Relaxed structures: R-3c Al2O3(0001) on Fm-3m SrF2(111)

3 cells of Al2O3(0001) on 4 of SrF2(111), with [01-10] along [10-1]; the film is strained by −0.7% and −0.7% in the plane and +0.4% along its normal. The learned potential PET-MAD placed the film on the substrate, for up to three pairs of terminations. DFT then relaxed up to 6 Å on each side of the interface, with the rest of the substrate held and the rest of the film rigid, and the same atoms of each slab alone.

The interface (48 Al, 48 F, 72 O and 24 Sr atoms), relaxed in r2SCAN+rVV10:
192
Lattice="8.1655 0 0 -4.0827 7.0715 0 0 0 50.4" pbc="T T F"
F 0.004 0.002 7.25
F 4.087 0.002 7.25
F -2.037 3.538 7.25
F 2.046 3.538 7.25
Sr 2.043 1.178 8.065
Sr 6.126 1.178 8.065
Sr 0.002 4.714 8.065
Sr 4.085 4.714 8.065
F 0.004 2.357 8.904
F 4.087 2.357 8.904
F -2.038 5.893 8.904
F 2.045 5.893 8.904
F 2.043 1.18 10.542
F 6.125 1.18 10.542
F 0.001 4.716 10.542
F 4.084 4.716 10.542
Sr -0.002 2.357 11.381
Sr 4.081 2.357 11.381
Sr -2.044 5.893 11.381
Sr 2.039 5.893 11.381
F 0 0 12.218
F 4.083 0 12.218
F -2.041 3.536 12.218
F 2.041 3.536 12.218
F 0 2.357 13.885
F 4.083 2.357 13.885
F -2.041 5.893 13.885
F 2.041 5.893 13.885
Sr 0 0 14.718
Sr 4.083 0 14.718
Sr -2.041 3.536 14.718
Sr 2.041 3.536 14.718
F 2.041 1.179 15.552
F 6.124 1.179 15.552
F 0 4.714 15.552
F 4.083 4.714 15.552
F 0 0 17.218
F 4.083 0 17.218
F -2.041 3.536 17.218
F 2.041 3.536 17.218
Sr 2.041 1.179 18.052
Sr 6.124 1.179 18.052
Sr 0 4.714 18.052
Sr 4.083 4.714 18.052
F 0 2.357 18.885
F 4.083 2.357 18.885
F -2.041 5.893 18.885
F 2.041 5.893 18.885
F 2.041 1.179 20.552
F 6.124 1.179 20.552
F 0 4.714 20.552
F 4.083 4.714 20.552
Sr 4.096 2.334 21.378
Sr 0.001 2.356 21.4
Sr -2.029 5.918 21.377
Sr 2.014 5.893 21.379
F 4.08 0.001 21.96
F -0.005 0.025 22.33
F -2.017 3.531 22.32
F 2.024 3.514 22.334
F 3.995 2.011 23.801
F -1.685 5.979 23.799
F 1.787 6.175 23.791
F -0.004 2.356 24.076
Sr -1.846 3.893 24.734
Sr 2.251 3.155 24.758
F 4.072 4.712 24.757
Sr 3.661 7.069 24.756
Sr 0.002 7.069 25.058
F 1.734 0.535 25.612
F 5.727 1.766 25.617
F 0.734 4.773 25.612
Al 1.456 0.086 27.333
Al 5.482 2.244 27.334
Al 1.258 4.752 27.332
O 3.951 1.538 27.636
O 2.734 3.891 27.573
O 5.487 3.955 27.57
O -1.248 6.186 27.635
O 4.056 6.306 27.571
O 1.408 6.432 27.636
O 6.923 1.473 27.78
O 1.406 1.72 27.778
O -0.131 3.892 27.779
Al 4.092 4.717 28.459
Al 4.092 0.004 28.613
Al 0.01 2.362 28.666
Al 6.842 0.001 28.849
Al 2.72 2.386 28.849
Al -1.367 4.695 28.848
O 2.83 0.738 29.839
O 5.359 0.73 29.838
O 4.091 3.257 29.786
O -2.808 5.448 29.784
O 2.829 5.45 29.787
O 0.006 5.615 29.838
O 0.007 0.883 29.882
O -1.268 3.102 29.882
O 1.291 3.097 29.882
Al 1.375 0.002 30.707
Al 5.45 2.359 30.707
Al 1.371 4.723 30.707
Al 4.093 4.718 31.135
Al 4.093 0.004 31.178
Al 0.01 2.361 31.201
O 1.37 1.452 32.021
O 4.201 1.637 32.021
O 6.707 1.637 32.02
O 5.453 3.809 32.021
O 0.118 3.994 32.021
O 2.624 3.995 32.02
O 1.37 6.166 32.021
O -1.458 6.352 32.02
O 4.201 6.351 32.021
Al 6.815 0.004 32.869
Al 2.732 2.361 32.869
Al -1.351 4.718 32.869
Al 1.372 0.004 33.342
Al 5.454 2.361 33.342
Al 1.372 4.718 33.342
O -0.097 0.729 34.189
O 5.561 0.727 34.191
O 2.733 0.913 34.189
O 1.478 3.085 34.191
O 3.986 3.086 34.189
O -1.349 3.271 34.189
O -2.604 5.442 34.191
O -0.097 5.443 34.189
O 2.733 5.628 34.189
Al 4.093 0.004 35.038
Al 0.011 2.361 35.038
Al 4.093 4.718 35.038
Al 6.815 0.004 35.51
Al 2.732 2.361 35.51
Al -1.35 4.718 35.51
O 4.092 1.452 36.358
O 1.263 1.637 36.357
O 6.923 1.637 36.358
O 0.009 3.809 36.358
O 2.84 3.994 36.358
O 5.346 3.995 36.357
O 4.092 6.166 36.358
O -1.243 6.351 36.358
O 1.263 6.352 36.357
Al 1.371 0.004 37.206
Al 5.454 2.361 37.206
Al 1.371 4.718 37.206
Al 4.093 0.004 37.679
Al 0.011 2.361 37.679
Al 4.093 4.718 37.679
O 0.117 0.727 38.528
O 2.625 0.729 38.526
O 5.455 0.913 38.526
O -1.458 3.086 38.526
O 4.2 3.085 38.528
O 1.372 3.271 38.526
O 0.117 5.442 38.528
O 2.625 5.443 38.526
O -2.71 5.628 38.526
Al 6.815 0.004 39.38
Al 2.733 2.361 39.38
Al -1.35 4.718 39.38
Al 1.372 0.004 39.83
Al 5.455 2.361 39.83
Al 1.372 4.718 39.83
O 6.816 1.473 40.71
O 1.461 1.627 40.71
O 4.005 1.627 40.709
O 2.733 3.83 40.71
O -0.078 3.984 40.709
O 5.544 3.984 40.71
O -1.35 6.187 40.71
O 1.461 6.341 40.71
O 4.005 6.341 40.709
Al 4.093 0.004 41.713
Al 0.011 2.361 41.713
Al 4.093 4.719 41.713
Al 6.815 0.004 41.973
Al 2.733 2.361 41.973
Al -1.35 4.719 41.973
O 5.414 0.69 42.868
O 2.838 0.805 42.866
O -0.056 0.874 42.867
O 1.331 3.047 42.868
O -1.245 3.162 42.866
O 4.027 3.232 42.867
O -2.752 5.404 42.868
O 2.838 5.519 42.866
O -0.056 5.589 42.867
Al 1.371 0.004 43.075
Al 5.454 2.361 43.075
Al 1.371 4.718 43.075

The strained slab of R-3c Al2O3(0001) alone (48 Al and 72 O atoms), relaxed in r2SCAN+rVV10:
120
Lattice="8.1655 0 0 -4.0827 7.0715 0 0 0 28.8" pbc="T T F"
Al 1.368 0.006 6.629
Al 5.451 2.363 6.629
Al 1.367 4.72 6.629
O 6.88 1.493 6.805
O 3.983 1.561 6.804
O 1.406 1.678 6.804
O -0.101 3.918 6.804
O 2.797 3.85 6.804
O 5.489 4.036 6.804
O -1.286 6.207 6.804
O 3.982 6.275 6.804
O 1.406 6.393 6.804
Al 4.089 0.006 7.697
Al 0.007 2.363 7.697
Al 4.09 4.72 7.697
Al 6.811 0.006 7.956
Al 2.728 2.363 7.956
Al -1.354 4.72 7.957
O 2.818 0.74 8.963
O 5.36 0.74 8.962
O 0.007 0.895 8.962
O -1.265 3.097 8.963
O 1.278 3.097 8.963
O 4.089 3.252 8.963
O -2.805 5.454 8.962
O 2.818 5.454 8.963
O 0.007 5.609 8.962
Al 1.368 0.006 9.845
Al 5.45 2.363 9.845
Al 1.368 4.72 9.845
Al 4.09 0.006 10.292
Al 0.007 2.363 10.292
Al 4.09 4.72 10.292
O 1.367 1.454 11.148
O 4.197 1.639 11.148
O 6.704 1.639 11.147
O 5.45 3.811 11.148
O 0.115 3.996 11.148
O 2.621 3.996 11.147
O 1.367 6.168 11.148
O -1.462 6.354 11.147
O 4.197 6.353 11.148
Al 6.812 0.006 11.995
Al 2.729 2.363 11.995
Al -1.354 4.72 11.995
Al 1.368 0.006 12.469
Al 5.451 2.363 12.469
Al 1.368 4.72 12.469
O -0.101 0.73 13.316
O 5.558 0.729 13.318
O 2.73 0.915 13.316
O 1.475 3.087 13.318
O 3.982 3.088 13.316
O -1.353 3.272 13.316
O -2.608 5.444 13.318
O -0.101 5.445 13.316
O 2.73 5.63 13.316
Al 4.09 0.005 14.165
Al 0.007 2.363 14.165
Al 4.09 4.72 14.165
Al 6.812 0.006 14.637
Al 2.729 2.363 14.637
Al -1.354 4.72 14.637
O 4.089 1.454 15.485
O 1.26 1.639 15.484
O 6.919 1.639 15.485
O 0.006 3.811 15.485
O 2.836 3.996 15.485
O 5.343 3.996 15.484
O 4.089 6.168 15.485
O -1.246 6.353 15.485
O 1.26 6.354 15.484
Al 1.368 0.006 16.332
Al 5.451 2.363 16.332
Al 1.368 4.72 16.332
Al 4.09 0.006 16.806
Al 0.007 2.363 16.806
Al 4.09 4.72 16.806
O 0.114 0.729 17.655
O 2.621 0.73 17.653
O 5.452 0.915 17.653
O -1.462 3.088 17.653
O 4.197 3.087 17.655
O 1.369 3.272 17.653
O 0.114 5.444 17.655
O 2.621 5.445 17.653
O -2.714 5.63 17.653
Al 6.812 0.006 18.507
Al 2.729 2.363 18.507
Al -1.354 4.72 18.507
Al 1.369 0.006 18.957
Al 5.452 2.363 18.957
Al 1.369 4.72 18.957
O 6.812 1.475 19.837
O 1.458 1.629 19.837
O 4.002 1.629 19.836
O 2.729 3.832 19.837
O -0.081 3.986 19.836
O 5.54 3.986 19.837
O -1.353 6.189 19.837
O 1.458 6.343 19.837
O 4.002 6.343 19.836
Al 4.09 0.006 20.84
Al 0.007 2.363 20.84
Al 4.09 4.721 20.84
Al 6.812 0.006 21.1
Al 2.729 2.363 21.1
Al -1.353 4.721 21.1
O 5.411 0.692 21.995
O 2.835 0.806 21.993
O -0.059 0.876 21.994
O 1.328 3.049 21.995
O -1.248 3.164 21.993
O 4.024 3.233 21.994
O -2.755 5.406 21.995
O 2.835 5.521 21.993
O -0.059 5.591 21.994
Al 1.368 0.006 22.202
Al 5.45 2.363 22.202
Al 1.368 4.72 22.202
